Relaxed point defects in CaPd5 (P6/mmm)

Each is one defect in a periodic cell, named by the atoms that it adds and removes. Nearby atoms may have rearranged, and its site needn't be the most stable one. Unless it was free, the lattice is the bulk crystal's, which may come from another functional.

One interstitial H atom (Ca2HPd10), relaxed in r2SCAN with the lattice free:
13
Lattice="2.5815 -4.4713 -0.0011 0.0208 8.9547 0.0017 -0.0009 0.0015 8.9056" pbc="T T T"
Ca 0.069 8.848 0.348
Pd 1.36 2.148 2.226
Pd 0.041 4.368 2.226
Pd 1.37 6.594 2.229
Ca 0.068 8.849 4.11
Pd 0.058 2.886 4.53
Pd 0.053 5.864 4.531
H 1.823 5.809 6.492
Pd 0.964 1.429 6.683
Pd 0.863 4.351 6.683
Pd 0.918 7.377 6.678
Pd 0.052 2.88 8.827
Pd 0.061 5.866 8.828
